Relaxed structures: Fm-3m SrF2(110) on P-1 HfZrO4(101) [baddeleyite (-101)]

3 cells of SrF2(110) on 2 of HfZrO4(101), with [1-1-2] along [10-1]; the film is strained by +3.9% and −4.7% in the plane and +0.7% along its normal. The learned potential PET-MAD placed the film on the substrate, for up to three pairs of terminations. DFT then relaxed up to 6 Å on each side of the interface, with the rest of the substrate held and the rest of the film rigid, and the same atoms of each slab alone.

The interface (54 F, 20 Hf, 80 O, 27 Sr and 20 Zr atoms), relaxed in r2SCAN+rVV10:
201
Lattice="0.001 6.738 0 -10.3872 0 0 0 0 51.2" pbc="T T F"
O -5.539 0.855 6.643
O -0.345 0.855 6.643
O -6.368 3.836 7.566
O -1.175 3.836 7.566
Zr -5.311 5.802 7.588
Zr -0.117 5.802 7.588
O -9.09 4.189 7.782
O -3.897 4.189 7.782
Zr -10.237 2.324 7.967
Zr -5.044 2.324 7.967
O -9.373 0.339 8.632
O -4.179 0.339 8.632
O -6.825 6.022 8.821
O -1.632 6.022 8.821
Hf -7.577 4.038 9.264
Hf -2.383 4.038 9.264
O -6.472 2.04 9.473
O -1.278 2.04 9.473
O -8.978 2.516 9.802
O -3.784 2.516 9.802
Hf -7.94 0.568 10.015
Hf -2.746 0.568 10.015
O -8.601 5.343 10.542
O -3.408 5.343 10.542
O -6.024 4.213 10.733
O -0.831 4.213 10.733
Zr -5.363 2.322 11.399
Zr -0.17 2.322 11.399
O -6.402 0.323 11.549
O -1.208 0.323 11.549
O -9.065 0.786 11.798
O -3.871 0.786 11.798
Zr -10.119 5.521 11.903
Zr -4.926 5.521 11.903
O -9.47 3.595 12.575
O -4.277 3.595 12.575
O -6.883 2.486 12.765
O -1.69 2.486 12.765
Hf -7.534 0.533 13.377
Hf -2.34 0.533 13.377
O -6.498 5.287 13.525
O -1.305 5.287 13.525
O -8.991 5.774 13.78
O -3.798 5.774 13.78
Hf -7.957 3.79 13.928
Hf -2.764 3.79 13.928
O -8.608 1.837 14.539
O -3.414 1.837 14.539
O -6.02 0.728 14.73
O -0.827 0.728 14.73
Zr -5.374 5.521 15.375
Zr -0.18 5.521 15.375
O -6.427 3.54 15.515
O -1.234 3.54 15.515
O -9.076 4.016 15.758
O -3.882 4.016 15.758
Zr -10.129 2.035 15.898
Zr -4.936 2.035 15.898
O -9.484 0.089 16.543
O -4.29 0.089 16.543
O -6.896 5.718 16.733
O -1.702 5.718 16.733
Hf -7.546 3.766 17.345
Hf -2.352 3.766 17.345
O -6.512 1.782 17.493
O -1.318 1.782 17.493
O -9.005 2.268 17.748
O -3.811 2.268 17.748
Hf -7.97 0.285 17.896
Hf -2.777 0.285 17.896
O -8.62 5.07 18.507
O -3.426 5.07 18.507
O -6.033 3.961 18.698
O -0.839 3.961 18.698
Zr -5.387 2.016 19.343
Zr -0.193 2.016 19.343
O -6.441 0.034 19.483
O -1.247 0.034 19.483
O -9.089 0.511 19.726
O -3.895 0.511 19.726
Zr -10.142 5.267 19.866
Zr -4.948 5.267 19.866
O -9.496 3.322 20.511
O -4.302 3.322 20.511
O -6.909 2.213 20.702
O -1.715 2.213 20.702
Hf -7.572 0.275 21.331
Hf -2.375 0.277 21.331
O -6.513 5.012 21.482
O -1.321 5.023 21.46
O -9.013 5.491 21.711
O -3.823 5.492 21.717
Hf -7.991 3.498 21.865
Hf -2.791 3.508 21.867
O -8.681 1.59 22.439
O -3.491 1.602 22.441
O -6.123 0.423 22.766
O -0.941 0.427 22.774
Zr -5.388 5.25 23.311
Zr -0.185 5.237 23.286
O -6.436 3.298 23.48
O -1.255 3.326 23.455
O -9.044 3.75 23.75
O -3.868 3.76 23.76
Zr -10.171 1.789 23.932
Zr -4.981 1.766 23.906
O -9.365 6.578 24.323
O -4.126 6.576 24.297
O -1.387 5.375 24.944
O -6.627 5.386 24.965
O -1.341 1.583 25.339
Hf -7.565 3.439 25.321
Hf -2.447 3.476 25.332
O -6.534 1.454 25.402
Hf -2.698 0.056 25.626
O -9.013 1.993 25.717
O -3.868 1.977 25.703
Hf -8.041 6.668 25.752
O -8.621 4.822 26.385
O -3.363 4.985 26.376
F -6.822 3.203 27.424
F -1.65 3.195 27.394
Sr -5.442 1.159 27.638
F -2.786 0.628 27.713
F -7.932 0.478 27.779
Sr -9.558 3.176 27.914
F -0.178 5.243 28.488
Sr -2.539 5.135 28.557
F -4.823 5.893 28.823
F -5.029 1.978 29.876
F -0.005 1.95 29.928
F -8.486 4.034 30.026
Sr -6.01 4.284 30.102
Sr -9.376 6.412 30.131
Sr -2.494 1.83 30.172
F -3.422 4.007 30.412
F -7.019 6.428 30.371
F -1.619 6.422 30.403
F -8.59 0.828 32.232
Sr -5.976 0.83 32.162
F -3.445 0.866 32.189
F -1.553 2.97 32.174
Sr -9.412 3.063 32.156
F -6.846 3.111 32.161
F -10.288 5.313 32.197
F -5.063 5.293 32.225
Sr -2.516 5.275 32.3
F -5.072 1.904 34.255
Sr -2.506 1.934 34.255
F -10.328 1.966 34.255
F -8.534 4.15 34.255
Sr -5.968 4.18 34.255
F -3.403 4.212 34.255
Sr -9.43 6.426 34.255
F -1.609 6.396 34.255
F -6.865 6.458 34.255
F -8.535 0.781 36.31
Sr -5.968 0.811 36.31
F -3.403 0.843 36.31
F -1.61 3.027 36.31
Sr -9.43 3.057 36.31
F -6.865 3.089 36.31
F -10.327 5.335 36.31
F -5.072 5.273 36.31
Sr -2.505 5.303 36.31
F -5.072 1.904 38.366
Sr -2.506 1.934 38.365
F -10.328 1.966 38.365
F -8.534 4.15 38.366
Sr -5.968 4.18 38.365
F -3.403 4.212 38.365
Sr -9.43 6.426 38.365
F -1.609 6.396 38.366
F -6.865 6.458 38.365
F -8.533 0.778 40.434
Sr -5.97 0.812 40.401
F -3.402 0.848 40.433
F -1.608 3.024 40.434
Sr -9.432 3.058 40.401
F -6.864 3.094 40.433
F -10.326 5.34 40.433
F -5.07 5.27 40.434
Sr -2.507 5.303 40.401
F -5.072 1.906 42.452
Sr -2.506 1.933 42.532
F -10.327 1.961 42.453
F -8.535 4.152 42.452
Sr -5.968 4.179 42.532
F -3.402 4.207 42.453
Sr -9.43 6.425 42.532
F -1.61 6.398 42.452
F -6.864 6.453 42.453
Sr -5.969 0.809 44.385
Sr -9.431 3.055 44.385
Sr -2.506 5.301 44.385
F -8.46 0.827 44.51
F -3.476 0.793 44.503
F -6.938 3.039 44.503
F -1.534 3.073 44.51
F -4.996 5.319 44.51
F -0.013 5.285 44.503

The strained slab of Fm-3m SrF2(110) alone (54 F and 27 Sr atoms), relaxed in r2SCAN+rVV10:
81
Lattice="0.001 6.738 0 -10.3872 0 0 0 0 30.24" pbc="T T F"
F -8.457 0.833 6.92
F -3.472 0.802 6.925
F -6.934 3.047 6.925
F -1.531 3.079 6.92
F -4.993 5.323 6.921
F -0.01 5.292 6.925
Sr -5.964 0.815 7.045
Sr -9.426 3.062 7.045
Sr -2.501 5.308 7.046
Sr -2.503 1.94 8.893
Sr -5.965 4.186 8.895
Sr -9.425 6.432 8.894
F -5.069 1.914 8.976
F -10.321 1.968 8.977
F -8.531 4.16 8.977
F -3.396 4.214 8.977
F -1.606 6.407 8.977
F -6.859 6.46 8.976
F -8.529 0.783 10.999
Sr -5.965 0.817 11.031
F -3.401 0.853 11
F -1.604 3.03 10.999
Sr -9.428 3.063 11.03
F -6.863 3.099 11
F -10.325 5.345 11
F -5.066 5.276 10.999
Sr -2.502 5.309 11.03
F -5.069 1.91 13.065
Sr -2.502 1.94 13.065
F -10.324 1.972 13.065
F -8.531 4.156 13.065
Sr -5.964 4.186 13.065
F -3.399 4.218 13.065
Sr -9.426 6.432 13.065
F -1.606 6.402 13.065
F -6.861 6.464 13.065
F -8.531 0.787 15.121
Sr -5.965 0.817 15.121
F -3.4 0.849 15.12
F -1.606 3.033 15.121
Sr -9.427 3.063 15.121
F -6.862 3.095 15.12
F -10.324 5.341 15.12
F -5.068 5.279 15.121
Sr -2.502 5.309 15.121
F -5.069 1.91 17.176
Sr -2.502 1.94 17.176
F -10.324 1.972 17.176
F -8.531 4.156 17.176
Sr -5.964 4.186 17.176
F -3.399 4.218 17.176
Sr -9.426 6.432 17.176
F -1.606 6.402 17.176
F -6.861 6.464 17.176
F -8.53 0.784 19.244
Sr -5.966 0.818 19.212
F -3.398 0.854 19.243
F -1.605 3.03 19.244
Sr -9.428 3.064 19.212
F -6.86 3.1 19.243
F -10.322 5.346 19.243
F -5.067 5.276 19.244
Sr -2.503 5.31 19.212
F -5.069 1.912 21.263
Sr -2.502 1.939 21.343
F -10.324 1.967 21.263
F -8.531 4.158 21.263
Sr -5.965 4.185 21.343
F -3.399 4.213 21.263
Sr -9.427 6.431 21.343
F -1.606 6.404 21.263
F -6.861 6.459 21.263
Sr -5.965 0.815 23.195
Sr -9.427 3.061 23.195
Sr -2.502 5.307 23.195
F -8.456 0.833 23.32
F -3.473 0.8 23.313
F -6.935 3.046 23.313
F -1.531 3.079 23.32
F -4.993 5.325 23.32
F -0.01 5.292 23.313

The interface (54 F, 20 Hf, 80 O, 27 Sr and 20 Zr atoms), relaxed in r2SCAN+rVV10:
201
Lattice="0.001 6.738 0 -10.3872 0 0 0 0 51.2" pbc="T T F"
O -7.329 5.844 6.653
O -2.135 5.844 6.653
O -6.52 2.094 7.554
O -1.327 2.094 7.554
Hf -7.571 4.057 7.58
Hf -2.377 4.057 7.58
O -8.968 2.438 7.759
O -3.774 2.438 7.759
Hf -7.829 0.579 7.962
Hf -2.635 0.579 7.962
O -8.725 5.322 8.593
O -3.531 5.322 8.593
O -6.083 4.267 8.822
O -0.889 4.267 8.822
Zr -5.305 2.293 9.256
Zr -0.112 2.293 9.256
O -6.433 0.296 9.466
O -1.24 0.296 9.466
O -9.071 0.764 9.783
O -3.878 0.764 9.783
Zr -10.131 5.556 10.006
Zr -4.938 5.556 10.006
O -9.462 3.598 10.542
O -4.268 3.598 10.542
O -6.862 2.464 10.745
O -1.668 2.464 10.745
Hf -7.533 0.568 11.372
Hf -2.339 0.568 11.372
O -6.511 5.305 11.535
O -1.318 5.305 11.535
O -8.998 5.781 11.799
O -3.805 5.781 11.799
Hf -7.953 3.766 11.904
Hf -2.759 3.766 11.904
O -8.608 1.837 12.546
O -3.414 1.837 12.546
O -6.02 0.728 12.737
O -0.827 0.728 12.737
Zr -5.374 5.521 13.382
Zr -0.18 5.521 13.382
O -6.427 3.54 13.522
O -1.234 3.54 13.522
O -9.076 4.016 13.765
O -3.882 4.016 13.765
Zr -10.129 2.035 13.904
Zr -4.936 2.035 13.904
O -9.484 0.089 14.55
O -4.29 0.089 14.55
O -6.896 5.718 14.74
O -1.702 5.718 14.74
Hf -7.546 3.766 15.352
Hf -2.352 3.766 15.352
O -6.512 1.782 15.5
O -1.318 1.782 15.5
O -9.005 2.268 15.755
O -3.811 2.268 15.755
Hf -7.97 0.285 15.903
Hf -2.777 0.285 15.903
O -8.62 5.07 16.514
O -3.426 5.07 16.514
O -6.033 3.961 16.705
O -0.839 3.961 16.705
Zr -5.387 2.016 17.35
Zr -0.193 2.016 17.35
O -6.441 0.034 17.49
O -1.247 0.034 17.49
O -9.089 0.511 17.733
O -3.895 0.511 17.733
Zr -10.142 5.267 17.872
Zr -4.948 5.267 17.872
O -9.496 3.322 18.518
O -4.302 3.322 18.518
O -6.909 2.213 18.708
O -1.715 2.213 18.708
Hf -7.559 0.261 19.32
Hf -2.366 0.261 19.32
O -6.524 5.015 19.468
O -1.331 5.015 19.468
O -9.017 5.501 19.723
O -3.823 5.501 19.723
Hf -7.983 3.517 19.871
Hf -2.789 3.517 19.871
O -8.633 1.565 20.482
O -3.44 1.565 20.482
O -6.046 0.456 20.673
O -0.852 0.456 20.673
Zr -5.386 5.262 21.332
Zr -0.196 5.264 21.332
O -6.458 3.267 21.479
O -1.263 3.279 21.46
O -9.106 3.734 21.702
O -3.915 3.735 21.695
Zr -4.954 1.747 21.838
Zr -10.152 1.755 21.843
O -9.455 6.593 22.446
O -4.265 6.582 22.442
O -6.846 5.413 22.77
O -1.639 5.419 22.784
Hf -7.578 3.493 23.297
Hf -2.394 3.481 23.272
O -1.345 1.563 23.437
O -6.553 1.539 23.463
O -3.897 2.011 23.738
O -9.075 2.017 23.753
Hf -7.976 0.011 23.906
Hf -2.788 0.043 23.924
O -8.82 4.817 24.288
O -3.584 4.824 24.309
O -6.341 3.635 24.929
O -1.2 3.617 24.913
Zr -5.417 1.688 25.317
Zr -0.141 1.722 25.331
O -6.451 6.452 25.402
O -1.262 6.578 25.35
Zr -10.272 5.046 25.612
O -9.095 0.218 25.677
O -3.944 0.246 25.687
Zr -4.914 4.922 25.744
O -4.362 3.069 26.393
O -9.623 3.23 26.377
F -6.143 1.44 27.472
F -0.92 1.42 27.459
F -10.151 5.628 27.733
Sr -7.521 6.138 27.656
F -5.004 5.502 27.794
Sr -3.415 1.409 27.921
F -2.412 3.498 28.465
Sr -0.047 3.394 28.565
F -8.123 4.099 28.773
F -7.951 0.212 29.886
F -2.593 0.197 29.935
F -4.48 2.286 30.024
Sr -6.957 2.52 30.095
Sr -3.604 4.66 30.121
Sr -0.104 0.09 30.157
F -9.545 2.261 30.41
F -5.966 4.678 30.354
F -0.974 4.676 30.398
F -1.037 1.224 32.169
Sr -3.563 1.31 32.154
F -6.127 1.357 32.157
F -7.911 3.541 32.218
F -2.689 3.562 32.191
Sr -7.003 5.815 32.156
F -4.391 5.811 32.224
F -9.536 5.855 32.18
Sr -0.074 3.527 32.296
F -7.906 0.153 34.249
F -2.65 0.215 34.248
Sr -0.085 0.183 34.249
Sr -7.009 2.429 34.249
F -4.443 2.399 34.249
F -9.574 2.461 34.248
F -0.98 4.645 34.249
F -6.112 4.707 34.248
Sr -3.547 4.675 34.249
F -6.112 1.338 36.304
Sr -3.547 1.306 36.304
F -0.981 1.276 36.304
F -7.905 3.522 36.304
F -2.65 3.584 36.304
Sr -0.084 3.552 36.304
F -9.574 5.83 36.304
Sr -7.009 5.798 36.304
F -4.442 5.768 36.304
F -7.906 0.153 38.359
F -2.65 0.215 38.359
Sr -0.085 0.183 38.359
Sr -7.009 2.429 38.359
F -4.443 2.399 38.359
F -9.574 2.461 38.359
F -0.98 4.645 38.359
F -6.112 4.707 38.359
Sr -3.547 4.675 38.359
F -6.114 1.343 40.426
Sr -3.546 1.307 40.395
F -0.982 1.273 40.428
F -7.907 3.519 40.428
F -2.651 3.589 40.426
Sr -0.083 3.553 40.395
F -9.575 5.835 40.426
Sr -7.007 5.799 40.395
F -4.444 5.765 40.428
F -7.905 0.155 42.446
F -2.651 0.21 42.447
F -4.442 2.401 42.446
F -9.575 2.456 42.447
F -0.98 4.647 42.446
F -6.112 4.702 42.447
Sr -0.085 0.182 42.526
Sr -7.009 2.428 42.526
Sr -3.546 4.674 42.526
Sr -3.547 1.304 44.379
Sr -0.084 3.55 44.379
Sr -7.008 5.796 44.379
F -6.039 1.289 44.497
F -1.056 1.322 44.504
F -2.576 3.535 44.497
F -7.98 3.568 44.504
F -9.501 5.781 44.497
F -4.518 5.814 44.504
